Relaxed structures from a DFT study of these cases:
- tricarbonyl(trimethylenemethane)ruthenium adsorbed on α-cristobalite SiO2(101) with 4.9 Cl per nm²
- the reaction Ru(tmm)(CO)3 → Ru(tmm)(CO)2* + CO (Ru(tmm)(CO)3 = tricarbonyl(trimethylenemethane)ruthenium) on α-cristobalite SiO2(101) with 4.9 Cl per nm²

They can include metastable forms and reference structures, such as a clean host or a free molecule. Learned potentials proposed many of the starting structures, and made any amorphous part.

A slab (C7Cl8H14O59RuSi32), relaxed in r2SCAN+rVV10 with the first 40 atoms held:
121
Lattice="12.8567 0 0 -2.0524 12.6918 0 0 0 30" pbc="T T F"
H 7.08 2.814 6
H 3.353 5.987 6
H -0.375 9.16 6
H 8.755 12.333 6
H 1.73 0.184 6.474
H 10.859 3.357 6.474
H 7.132 6.53 6.474
H 3.405 9.703 6.474
O 5.86 1.102 7.332
O 2.133 4.275 7.332
O 11.262 7.448 7.332
O 7.535 10.621 7.332
Si 6.589 2.542 7.355
Si 2.862 5.715 7.355
Si -0.866 8.888 7.355
Si 8.264 12.061 7.355
Si 2.254 0.294 7.843
O 9.266 0.518 7.774
Si 11.383 3.467 7.843
O 5.539 3.691 7.774
Si 7.656 6.64 7.843
O 1.812 6.864 7.774
Si 3.929 9.813 7.843
O 10.942 10.037 7.774
O 0 2.816 7.898
O 9.129 5.989 7.898
O 5.402 9.162 7.898
O 1.675 12.335 7.898
Si 5.232 0.017 8.345
O 2.383 1.84 8.29
Si 1.505 3.19 8.345
O 11.512 5.013 8.29
Si 10.634 6.363 8.345
O 7.785 8.186 8.29
Si 6.907 9.536 8.345
O 4.058 11.358 8.29
O 7.806 2.577 8.414
O 4.078 5.75 8.414
O 0.351 8.923 8.414
O 9.48 12.096 8.414
Si 9.104 1.718 8.842
Si 5.376 4.892 8.842
Si 1.648 8.064 8.842
Si 10.779 11.238 8.848
O 10.407 2.674 8.866
O 6.68 5.847 8.866
O 2.953 9.019 8.866
O -0.774 12.193 8.866
O 5.27 0.654 9.833
O 1.532 3.829 9.832
O 10.679 6.982 9.835
O 6.931 10.162 9.836
O 8.907 1.107 10.32
O 5.173 4.288 10.322
O 1.441 7.459 10.321
O 10.587 10.65 10.339
Si 4.76 0.373 11.338
O 0.306 2.106 11.34
Si 1.029 3.552 11.34
Si 10.169 6.732 11.342
Si 6.433 9.904 11.348
O 1.977 11.624 11.327
O 9.421 5.304 11.396
O 5.706 8.464 11.395
O 9.13 7.903 11.731
O 11.033 0.615 11.817
Si 9.559 1.275 11.789
O 3.712 1.516 11.784
O 7.307 3.784 11.797
Si 5.832 4.442 11.789
O -0.015 4.696 11.798
O 3.58 6.956 11.786
Si 2.104 7.613 11.786
O -0.149 10.147 11.842
Si -1.626 10.799 11.817
O 5.394 11.057 11.783
O 9.714 2.834 12.176
O 5.977 5.996 12.202
O 2.252 9.169 12.192
O -1.49 12.351 12.247
Si 12.52 0.993 12.314
Si 8.792 4.144 12.318
Si 5.06 7.315 12.32
Si 1.356 10.5 12.302
O 5.993 0.426 12.378
O 2.277 3.603 12.363
O 11.411 6.791 12.371
O 7.686 9.973 12.362
O 8.593 0.529 12.835
Si 3.561 2.744 12.827
O 4.879 3.67 12.831
Si -0.165 5.928 12.84
O 1.159 6.843 12.835
Si 8.958 9.092 12.81
Si 5.238 12.275 12.837
O 10.277 10.017 12.856
Cl 12.486 1.727 14.2
Cl 4.97 7.922 14.247
Cl 1.389 11.192 14.202
Cl 8.728 4.719 14.255
Cl 8.637 8.304 14.639
Cl 3.295 2.081 14.714
Cl -0.439 5.265 14.723
Cl 4.998 11.591 14.718
O 8.713 11.749 15.033
O -0.683 8.786 15.171
C 9.49 11.372 15.787
C -1.211 9.525 15.868
H 1.003 0.661 16.576
H 0.349 12.165 16.643
C -0.636 12.444 16.994
Ru 10.763 10.734 17.061
C 9.618 9.414 17.832
H 12.052 0.523 18.253
O 8.945 8.633 18.328
C -1.038 12.032 18.301
H 0.42 10.429 18.379
C 10.454 12.306 18.63
C -0.565 10.744 18.7
H -0.92 10.321 19.632
H 10.053 11.921 19.559

A slab (C7Cl8H14O59RuSi32), relaxed in r2SCAN+rVV10 with the first 40 atoms held:
121
Lattice="12.8567 0 0 -2.0524 12.6918 0 0 0 30" pbc="T T F"
H 7.08 2.814 6
H 3.353 5.987 6
H -0.375 9.16 6
H 8.755 12.333 6
H 1.73 0.184 6.474
H 10.859 3.357 6.474
H 7.132 6.53 6.474
H 3.405 9.703 6.474
O 5.86 1.102 7.332
O 2.133 4.275 7.332
O 11.262 7.448 7.332
O 7.535 10.621 7.332
Si 6.589 2.542 7.355
Si 2.862 5.715 7.355
Si -0.866 8.888 7.355
Si 8.264 12.061 7.355
Si 2.254 0.294 7.843
O 9.266 0.518 7.774
Si 11.383 3.467 7.843
O 5.539 3.691 7.774
Si 7.656 6.64 7.843
O 1.812 6.864 7.774
Si 3.929 9.813 7.843
O 10.942 10.037 7.774
O 0 2.816 7.898
O 9.129 5.989 7.898
O 5.402 9.162 7.898
O 1.675 12.335 7.898
Si 5.232 0.017 8.345
O 2.383 1.84 8.29
Si 1.505 3.19 8.345
O 11.512 5.013 8.29
Si 10.634 6.363 8.345
O 7.785 8.186 8.29
Si 6.907 9.536 8.345
O 4.058 11.358 8.29
O 7.806 2.577 8.414
O 4.078 5.75 8.414
O 0.351 8.923 8.414
O 9.48 12.096 8.414
Si 9.104 1.719 8.846
Si 5.376 4.891 8.843
Si 1.649 8.065 8.843
Si 10.778 11.237 8.841
O 10.408 2.673 8.866
O 6.679 5.848 8.865
O 2.953 9.02 8.866
O -0.775 12.193 8.866
O 5.26 0.644 9.835
O 1.542 3.818 9.835
O 10.665 7.002 9.832
O 6.947 10.161 9.834
O 8.907 1.133 10.337
O 5.181 4.282 10.321
O 1.448 7.46 10.323
O 10.574 10.623 10.317
Si 1.041 3.551 11.345
O 9.45 5.269 11.335
Si 10.166 6.718 11.341
Si 6.445 9.903 11.344
Si 4.768 0.385 11.35
O 0.309 2.112 11.369
O 5.704 8.471 11.388
O 1.981 11.64 11.391
O 11.039 0.625 11.816
Si 9.562 1.278 11.809
O 3.732 1.541 11.79
O 7.312 3.791 11.809
Si 5.837 4.449 11.789
O -0.005 4.701 11.777
O 3.585 6.956 11.796
Si 2.111 7.616 11.789
O 9.118 7.856 11.802
O -0.138 10.123 11.783
Si -1.613 10.778 11.778
O 5.406 11.062 11.759
O 5.994 6.008 12.179
O 2.26 9.171 12.197
O -1.468 12.336 12.178
Si 12.537 0.968 12.31
O 9.696 2.827 12.251
Si 8.798 4.164 12.312
Si 5.07 7.318 12.316
Si 1.342 10.488 12.317
O 6.022 0.443 12.362
O 2.279 3.61 12.376
O 11.412 6.777 12.366
O 7.696 9.962 12.363
Si 3.572 2.761 12.841
O 4.871 3.708 12.837
Si -0.158 5.921 12.828
O 1.157 6.851 12.836
Si 8.972 9.095 12.835
O 10.297 10.011 12.83
Si 5.244 12.266 12.827
O 8.625 0.487 12.854
Cl 12.518 1.574 14.24
Cl 8.766 4.905 14.195
Cl 5.006 7.908 14.249
Cl 1.257 11.095 14.244
Cl 3.308 2.08 14.719
O 6.82 2.279 14.711
Cl -0.423 5.232 14.706
Cl 8.695 8.46 14.728
Cl 4.955 11.522 14.68
H 9.872 0.444 15.475
C 7.331 2.124 15.726
H 10.327 2.858 15.722
C 9.76 0.385 16.55
C 10.201 2.744 16.79
H 7.634 12.079 16.967
C 10.291 1.436 17.362
Ru 8.244 1.817 17.367
H 10.476 3.6 17.395
C 7.023 0.501 18.028
C 7.538 3.321 18.318
O 4.271 12.373 18.412
C 9.953 1.358 18.749
O 7.156 4.234 18.892
H 9.887 0.384 19.217
H 10.222 2.182 19.398

A slab (C7Cl8H14O59RuSi32), relaxed in r2SCAN+rVV10 with the first 40 atoms held:
121
Lattice="12.8567 0 0 -2.0524 12.6918 0 0 0 30" pbc="T T F"
H 7.08 2.814 6
H 3.353 5.987 6
H -0.375 9.16 6
H 8.755 12.333 6
H 1.73 0.184 6.474
H 10.859 3.357 6.474
H 7.132 6.53 6.474
H 3.405 9.703 6.474
O 5.86 1.102 7.332
O 2.133 4.275 7.332
O 11.262 7.448 7.332
O 7.535 10.621 7.332
Si 6.589 2.542 7.355
Si 2.862 5.715 7.355
Si -0.866 8.888 7.355
Si 8.264 12.061 7.355
Si 2.254 0.294 7.843
O 9.266 0.518 7.774
Si 11.383 3.467 7.843
O 5.539 3.691 7.774
Si 7.656 6.64 7.843
O 1.812 6.864 7.774
Si 3.929 9.813 7.843
O 10.942 10.037 7.774
O 0 2.816 7.898
O 9.129 5.989 7.898
O 5.402 9.162 7.898
O 1.675 12.335 7.898
Si 5.232 0.017 8.345
O 2.383 1.84 8.29
Si 1.505 3.19 8.345
O 11.512 5.013 8.29
Si 10.634 6.363 8.345
O 7.785 8.186 8.29
Si 6.907 9.536 8.345
O 4.058 11.358 8.29
O 7.806 2.577 8.414
O 4.078 5.75 8.414
O 0.351 8.923 8.414
O 9.48 12.096 8.414
Si 9.103 1.719 8.843
Si 5.376 4.892 8.847
Si 1.65 8.064 8.843
Si 10.778 11.238 8.841
O 10.408 2.673 8.866
O 6.68 5.847 8.866
O 2.952 9.021 8.865
O -0.775 12.193 8.866
O 5.281 0.636 9.834
O 1.527 3.819 9.834
O 10.669 6.997 9.833
O 6.931 10.171 9.833
O 8.896 1.122 10.326
O 5.184 4.299 10.337
O 1.459 7.455 10.323
O 10.575 10.636 10.321
Si 4.765 0.398 11.342
Si 1.024 3.573 11.346
Si 10.155 6.735 11.341
Si 6.43 9.913 11.345
O 0.291 2.136 11.4
O 9.418 5.297 11.35
O 5.7 8.472 11.372
O 1.96 11.665 11.405
O 3.729 1.577 11.713
O 11.029 0.621 11.795
Si 9.555 1.282 11.793
O 7.301 3.8 11.848
Si 5.826 4.457 11.814
O -0.011 4.733 11.773
O 3.579 6.969 11.836
Si 2.107 7.63 11.794
O 9.116 7.891 11.773
O -0.149 10.14 11.797
Si -1.622 10.8 11.787
O 5.389 11.067 11.784
O 9.704 2.838 12.2
O 5.972 6.011 12.228
O 2.261 9.191 12.174
O -1.476 12.358 12.19
Si 12.512 0.98 12.321
Si 8.801 4.166 12.319
Si 5.069 7.341 12.332
Si 1.335 10.499 12.321
O 6.002 0.46 12.376
O 2.276 3.64 12.361
O 11.391 6.79 12.378
O 7.681 9.974 12.363
O 8.607 0.516 12.843
Si 3.55 2.759 12.8
Si -0.169 5.945 12.834
O 1.135 6.89 12.84
Si 8.964 9.111 12.826
O 10.281 10.039 12.834
Si 5.233 12.288 12.838
O 4.864 3.689 12.857
Cl 8.814 4.849 14.223
Cl 5.057 8.014 14.24
Cl 12.428 1.575 14.253
Cl 1.267 11.061 14.262
Cl 3.227 1.95 14.62
Cl -0.417 5.248 14.709
Cl 8.699 8.437 14.703
Cl 4.961 11.593 14.71
O 6.742 2.356 15.058
O 3.278 5.355 15.12
C 6.257 3.105 15.775
C 4.102 4.975 15.819
C 6.663 5.725 16.929
Ru 5.413 4.281 17.025
O 7.411 6.59 16.952
H 4.428 1.723 17.807
H 3.041 2.928 17.844
C 4.099 2.741 17.979
H 6.626 2.345 18.739
H 3.376 5.166 18.821
C 6.249 3.35 18.884
C 4.835 3.561 18.889
C 4.427 4.931 18.931
H 6.878 4.015 19.463
H 5.014 5.633 19.51

A slab (C7Cl8H14O59RuSi32), relaxed in r2SCAN+rVV10 with the first 40 atoms held:
121
Lattice="12.8567 0 0 -2.0524 12.6918 0 0 0 30" pbc="T T F"
H 7.08 2.814 6
H 3.353 5.987 6
H -0.375 9.16 6
H 8.755 12.333 6
H 1.73 0.184 6.474
H 10.859 3.357 6.474
H 7.132 6.53 6.474
H 3.405 9.703 6.474
O 5.86 1.102 7.332
O 2.133 4.275 7.332
O 11.262 7.448 7.332
O 7.535 10.621 7.332
Si 6.589 2.542 7.355
Si 2.862 5.715 7.355
Si -0.866 8.888 7.355
Si 8.264 12.061 7.355
Si 2.254 0.294 7.843
O 9.266 0.518 7.774
Si 11.383 3.467 7.843
O 5.539 3.691 7.774
Si 7.656 6.64 7.843
O 1.812 6.864 7.774
Si 3.929 9.813 7.843
O 10.942 10.037 7.774
O 0 2.816 7.898
O 9.129 5.989 7.898
O 5.402 9.162 7.898
O 1.675 12.335 7.898
Si 5.232 0.017 8.345
O 2.383 1.84 8.29
Si 1.505 3.19 8.345
O 11.512 5.013 8.29
Si 10.634 6.363 8.345
O 7.785 8.186 8.29
Si 6.907 9.536 8.345
O 4.058 11.358 8.29
O 7.806 2.577 8.414
O 4.078 5.75 8.414
O 0.351 8.923 8.414
O 9.48 12.096 8.414
Si 9.104 1.719 8.847
Si 5.376 4.891 8.843
Si 1.649 8.065 8.843
Si 10.778 11.237 8.841
O 10.408 2.673 8.866
O 6.679 5.848 8.865
O 2.953 9.02 8.866
O -0.775 12.193 8.866
O 5.259 0.644 9.835
O 1.542 3.819 9.835
O 10.663 7.002 9.833
O 6.948 10.16 9.834
O 8.908 1.132 10.337
O 5.182 4.282 10.321
O 1.448 7.46 10.323
O 10.573 10.624 10.317
Si 1.04 3.551 11.344
O 9.448 5.271 11.339
Si 10.166 6.719 11.342
Si 6.445 9.904 11.343
Si 4.767 0.386 11.35
O 0.307 2.112 11.365
O 5.703 8.473 11.391
O 1.982 11.639 11.392
O 11.039 0.624 11.818
Si 9.561 1.278 11.809
O 3.73 1.54 11.79
O 7.311 3.791 11.812
Si 5.837 4.449 11.79
O -0.007 4.7 11.778
O 3.585 6.957 11.795
Si 2.111 7.616 11.789
O 9.118 7.858 11.803
O -0.138 10.124 11.782
Si -1.614 10.779 11.779
O 5.406 11.065 11.754
O 9.697 2.827 12.25
O 5.993 6.008 12.178
O 2.259 9.171 12.198
O -1.469 12.337 12.178
Si 12.537 0.969 12.309
Si 8.798 4.163 12.315
Si 5.07 7.318 12.317
Si 1.341 10.489 12.318
O 6.022 0.446 12.361
O 2.277 3.608 12.377
O 11.413 6.778 12.366
O 7.695 9.964 12.363
Si 3.57 2.76 12.841
O 4.869 3.708 12.837
Si -0.158 5.92 12.828
O 1.157 6.849 12.836
Si 8.972 9.096 12.835
O 10.297 10.013 12.83
Si 5.242 12.266 12.824
O 8.622 0.488 12.855
Cl 12.521 1.581 14.237
Cl 8.769 4.898 14.2
Cl 1.254 11.096 14.244
Cl 5.004 7.905 14.25
Cl 3.309 2.079 14.719
O 6.818 2.288 14.734
Cl -0.424 5.234 14.707
Cl 8.693 8.463 14.728
Cl 4.948 11.515 14.672
H 9.88 0.454 15.406
C 7.333 2.1 15.74
H 10.327 2.857 15.762
C 9.775 0.344 16.478
C 10.206 2.692 16.825
H 7.655 12.02 16.848
C 10.303 1.36 17.335
Ru 8.254 1.728 17.365
H 10.477 3.52 17.469
C 7.046 0.373 17.969
O 4.299 12.224 18.312
C 7.541 3.177 18.396
C 9.97 1.216 18.718
O 7.152 4.054 19.018
H 9.912 0.22 19.14
H 10.24 2.009 19.404

A slab (C7Cl8H14O59RuSi32), relaxed in r2SCAN+rVV10 with the first 40 atoms held:
121
Lattice="12.8567 0 0 -2.0524 12.6918 0 0 0 30" pbc="T T F"
H 7.08 2.814 6
H 3.353 5.987 6
H -0.375 9.16 6
H 8.755 12.333 6
H 1.73 0.184 6.474
H 10.859 3.357 6.474
H 7.132 6.53 6.474
H 3.405 9.703 6.474
O 5.86 1.102 7.332
O 2.133 4.275 7.332
O 11.262 7.448 7.332
O 7.535 10.621 7.332
Si 6.589 2.542 7.355
Si 2.862 5.715 7.355
Si -0.866 8.888 7.355
Si 8.264 12.061 7.355
Si 2.254 0.294 7.843
O 9.266 0.518 7.774
Si 11.383 3.467 7.843
O 5.539 3.691 7.774
Si 7.656 6.64 7.843
O 1.812 6.864 7.774
Si 3.929 9.813 7.843
O 10.942 10.037 7.774
O 0 2.816 7.898
O 9.129 5.989 7.898
O 5.402 9.162 7.898
O 1.675 12.335 7.898
Si 5.232 0.017 8.345
O 2.383 1.84 8.29
Si 1.505 3.19 8.345
O 11.512 5.013 8.29
Si 10.634 6.363 8.345
O 7.785 8.186 8.29
Si 6.907 9.536 8.345
O 4.058 11.358 8.29
O 7.806 2.577 8.414
O 4.078 5.75 8.414
O 0.351 8.923 8.414
O 9.48 12.096 8.414
Si 9.103 1.718 8.843
Si 5.375 4.891 8.843
Si 1.65 8.065 8.847
Si 10.778 11.238 8.841
O 10.407 2.674 8.866
O 6.68 5.846 8.866
O 2.953 9.021 8.865
O -0.775 12.193 8.866
O 5.261 0.651 9.833
O 1.544 3.813 9.835
O 10.661 6.99 9.835
O 6.945 10.174 9.832
O 8.903 1.113 10.324
O 5.169 4.288 10.322
O 1.465 7.471 10.336
O 10.573 10.629 10.318
Si 4.763 0.385 11.344
Si 1.046 3.56 11.347
Si 10.166 6.729 11.348
O 5.715 8.448 11.331
Si 6.44 9.892 11.339
O 0.299 2.131 11.396
O 9.447 5.286 11.394
O 1.982 11.635 11.368
O 11.041 0.61 11.796
Si 9.565 1.265 11.79
O 3.719 1.53 11.788
O 7.316 3.785 11.778
Si 5.838 4.438 11.786
O 0.012 4.729 11.756
O 3.586 6.977 11.847
Si 2.111 7.629 11.811
O 9.122 7.878 11.783
O -0.146 10.13 11.788
Si -1.62 10.793 11.781
O 5.39 11.033 11.789
O 9.708 2.819 12.205
O 5.984 5.993 12.195
O 2.25 9.184 12.229
O -1.465 12.349 12.179
Si 12.525 0.972 12.319
Si 8.794 4.14 12.319
Si 5.092 7.327 12.309
Si 1.334 10.506 12.313
O 6.017 0.439 12.359
O 2.292 3.618 12.369
O 11.418 6.804 12.363
O 7.679 9.948 12.373
O 8.616 0.489 12.834
Si 3.571 2.755 12.841
O 4.902 3.66 12.836
Si -0.163 5.931 12.822
Si 8.972 9.1 12.833
O 10.284 10.034 12.832
Si 5.24 12.263 12.829
O 1.145 6.872 12.856
Cl 8.702 4.751 14.244
Cl 5.143 8.021 14.207
Cl 1.246 11.159 14.225
Cl 12.46 1.557 14.253
Cl 3.297 2.06 14.712
Cl -0.476 5.196 14.673
Cl 8.736 8.421 14.717
Cl 4.952 11.602 14.713
O 3.148 5.456 14.778
H 0.741 8.26 15.319
C 2.808 5.983 15.738
H 2.995 9.126 15.753
C 0.611 8.126 16.385
H -0.391 7.878 16.716
C 2.829 8.962 16.81
Ru 2.209 6.866 17.32
C 1.486 8.819 17.277
H 3.576 9.372 17.479
C 1.066 5.444 17.891
O 0.341 4.621 18.216
C 3.723 6.422 18.404
C 1.358 8.457 18.654
H 0.375 8.221 19.042
O 4.632 6.197 19.061
H 2.068 8.857 19.367

A slab (C7Cl8H14O59RuSi32), relaxed in r2SCAN+rVV10 with the first 40 atoms held:
121
Lattice="12.8567 0 0 -2.0524 12.6918 0 0 0 30" pbc="T T F"
H 7.08 2.814 6
H 3.353 5.987 6
H -0.375 9.16 6
H 8.755 12.333 6
H 1.73 0.184 6.474
H 10.859 3.357 6.474
H 7.132 6.53 6.474
H 3.405 9.703 6.474
O 5.86 1.102 7.332
O 2.133 4.275 7.332
O 11.262 7.448 7.332
O 7.535 10.621 7.332
Si 6.589 2.542 7.355
Si 2.862 5.715 7.355
Si -0.866 8.888 7.355
Si 8.264 12.061 7.355
Si 2.254 0.294 7.843
O 9.266 0.518 7.774
Si 11.383 3.467 7.843
O 5.539 3.691 7.774
Si 7.656 6.64 7.843
O 1.812 6.864 7.774
Si 3.929 9.813 7.843
O 10.942 10.037 7.774
O 0 2.816 7.898
O 9.129 5.989 7.898
O 5.402 9.162 7.898
O 1.675 12.335 7.898
Si 5.232 0.017 8.345
O 2.383 1.84 8.29
Si 1.505 3.19 8.345
O 11.512 5.013 8.29
Si 10.634 6.363 8.345
O 7.785 8.186 8.29
Si 6.907 9.536 8.345
O 4.058 11.358 8.29
O 7.806 2.577 8.414
O 4.078 5.75 8.414
O 0.351 8.923 8.414
O 9.48 12.096 8.414
Si 9.105 1.718 8.847
Si 5.375 4.892 8.841
Si 1.648 8.065 8.843
Si 10.778 11.237 8.843
O 10.407 2.675 8.866
O 6.68 5.847 8.866
O 2.952 9.02 8.866
O -0.775 12.192 8.866
O 5.26 0.643 9.836
O 1.544 3.828 9.832
O 10.663 6.997 9.833
O 6.945 10.16 9.835
O 8.92 1.124 10.336
O 5.171 4.283 10.318
O 1.448 7.459 10.323
O 10.572 10.633 10.322
Si 4.765 0.381 11.348
O 0.315 2.101 11.33
Si 1.04 3.545 11.339
Si 10.166 6.73 11.344
Si 6.449 9.905 11.348
O 9.439 5.288 11.368
O 5.703 8.475 11.394
O 1.993 11.63 11.393
O 11.042 0.631 11.846
Si 9.567 1.283 11.811
O 3.721 1.53 11.784
O 7.31 3.783 11.787
Si 5.836 4.446 11.78
O -0.01 4.685 11.79
O 3.587 6.955 11.794
Si 2.111 7.61 11.789
O 9.122 7.874 11.79
O -0.138 10.129 11.778
Si -1.616 10.782 11.786
O 5.414 11.072 11.761
O 9.706 2.837 12.229
O 5.99 6.002 12.18
O 2.254 9.164 12.205
O -1.47 12.337 12.195
Si 12.549 0.98 12.308
Si 8.789 4.159 12.313
Si 5.071 7.317 12.318
Si 1.341 10.485 12.318
O 6.017 0.456 12.364
O 2.279 3.601 12.373
O 11.421 6.784 12.359
O 7.696 9.962 12.368
Si 3.572 2.752 12.834
O 4.884 3.686 12.832
Si -0.16 5.916 12.829
O 1.163 6.834 12.834
Si 8.974 9.099 12.841
O 10.306 10.004 12.836
Si 5.241 12.276 12.824
O 8.601 0.526 12.856
Cl -0.256 1.675 14.206
Cl 8.699 4.81 14.225
Cl 1.249 11.096 14.243
Cl 5.006 7.905 14.251
Cl 3.337 2.075 14.718
Cl -0.449 5.256 14.713
Cl 8.701 8.406 14.713
Cl 4.93 11.548 14.678
O 8.546 11.799 14.759
H 8.18 1.92 15.357
H 10.442 2.791 15.743
C 8.218 12.331 15.72
C 8.076 1.778 16.426
H 7.084 1.525 16.779
C 10.302 2.62 16.803
Ru 9.702 0.517 17.315
C 8.971 2.468 17.302
H 11.062 3.029 17.457
C 6.533 11.775 17.909
O 5.836 10.936 18.255
C 11.24 0.066 18.36
C 8.876 2.098 18.679
O 10.108 12.517 18.995
H 7.904 1.855 19.089
H 9.603 2.495 19.377

A slab (C6Cl8H14O58RuSi32), relaxed in r2SCAN+rVV10 with the first 40 atoms held:
119
Lattice="12.8567 0 0 -2.0524 12.6918 0 0 0 30" pbc="T T F"
H 7.08 2.814 6
H 3.353 5.987 6
H -0.375 9.16 6
H 8.755 12.333 6
H 1.73 0.184 6.474
H 10.859 3.357 6.474
H 7.132 6.53 6.474
H 3.405 9.703 6.474
O 5.86 1.102 7.332
O 2.133 4.275 7.332
O 11.262 7.448 7.332
O 7.535 10.621 7.332
Si 6.589 2.542 7.355
Si 2.862 5.715 7.355
Si -0.866 8.888 7.355
Si 8.264 12.061 7.355
Si 2.254 0.294 7.843
O 9.266 0.518 7.774
Si 11.383 3.467 7.843
O 5.539 3.691 7.774
Si 7.656 6.64 7.843
O 1.812 6.864 7.774
Si 3.929 9.813 7.843
O 10.942 10.037 7.774
O 0 2.816 7.898
O 9.129 5.989 7.898
O 5.402 9.162 7.898
O 1.675 12.335 7.898
Si 5.232 0.017 8.345
O 2.383 1.84 8.29
Si 1.505 3.19 8.345
O 11.512 5.013 8.29
Si 10.634 6.363 8.345
O 7.785 8.186 8.29
Si 6.907 9.536 8.345
O 4.058 11.358 8.29
O 7.806 2.577 8.414
O 4.078 5.75 8.414
O 0.351 8.923 8.414
O 9.48 12.096 8.414
Si 9.104 1.72 8.844
Si 5.376 4.89 8.847
Si 1.648 8.065 8.843
Si 10.778 11.238 8.842
O 10.409 2.673 8.866
O 6.679 5.846 8.866
O 2.952 9.02 8.866
O -0.775 12.195 8.866
O 5.264 0.642 9.839
O 1.53 3.826 9.83
O 10.666 6.995 9.835
O 6.945 10.168 9.831
O 8.899 1.129 10.327
O 5.187 4.284 10.333
O 1.446 7.458 10.322
O 10.584 10.628 10.321
Si 1.054 3.544 11.342
O 9.497 5.225 11.336
Si 10.181 6.688 11.345
O 5.74 8.414 11.335
Si 6.448 9.865 11.335
Si 4.8 0.353 11.357
O 0.377 2.083 11.391
O 2.012 11.61 11.381
O 11.071 0.623 11.742
Si 9.578 1.242 11.79
O 3.748 1.492 11.824
O 7.337 3.788 11.804
Si 5.863 4.434 11.797
O -0.003 4.665 11.809
O 3.595 6.943 11.77
Si 2.12 7.598 11.784
O 9.118 7.809 11.816
O -0.128 10.119 11.791
Si -1.61 10.762 11.788
O 5.375 10.982 11.782
O 5.985 5.982 12.223
O 2.263 9.149 12.21
O -1.469 12.312 12.22
Si 12.542 0.953 12.308
O 9.695 2.781 12.265
O 2.333 3.633 12.328
Si 8.827 4.135 12.325
Si 5.077 7.309 12.302
O 7.701 9.925 12.35
Si 1.357 10.474 12.316
O 6.058 0.414 12.364
O 11.435 6.765 12.361
O 8.684 0.376 12.803
Si 3.592 2.758 12.806
Si -0.146 5.904 12.842
O 1.18 6.817 12.831
Si 8.973 9.059 12.836
O 10.302 9.97 12.821
Si 5.272 12.212 12.83
O 4.924 3.646 12.852
Cl 12.435 1.577 14.23
Cl 8.801 4.909 14.19
Cl 4.996 7.973 14.202
Cl 1.292 11.114 14.236
Cl 3.163 2.117 14.709
O 7.446 2.111 14.727
Cl -0.406 5.246 14.728
Cl 8.689 8.445 14.733
Cl 4.991 11.512 14.698
C 6.487 2.26 15.351
C 5.076 4.401 16.408
Ru 4.995 2.517 16.456
O 5.187 5.543 16.483
H 1.837 12.624 17.001
C 4.801 0.436 17.306
H 3.656 12.541 17.26
H 2.607 1.882 17.908
C 4.717 1.507 18.239
C 3.556 2.33 18.184
H 6.886 1.718 18.316
C 5.948 2.258 18.362
H 3.505 3.208 18.814
H 5.953 3.146 18.982
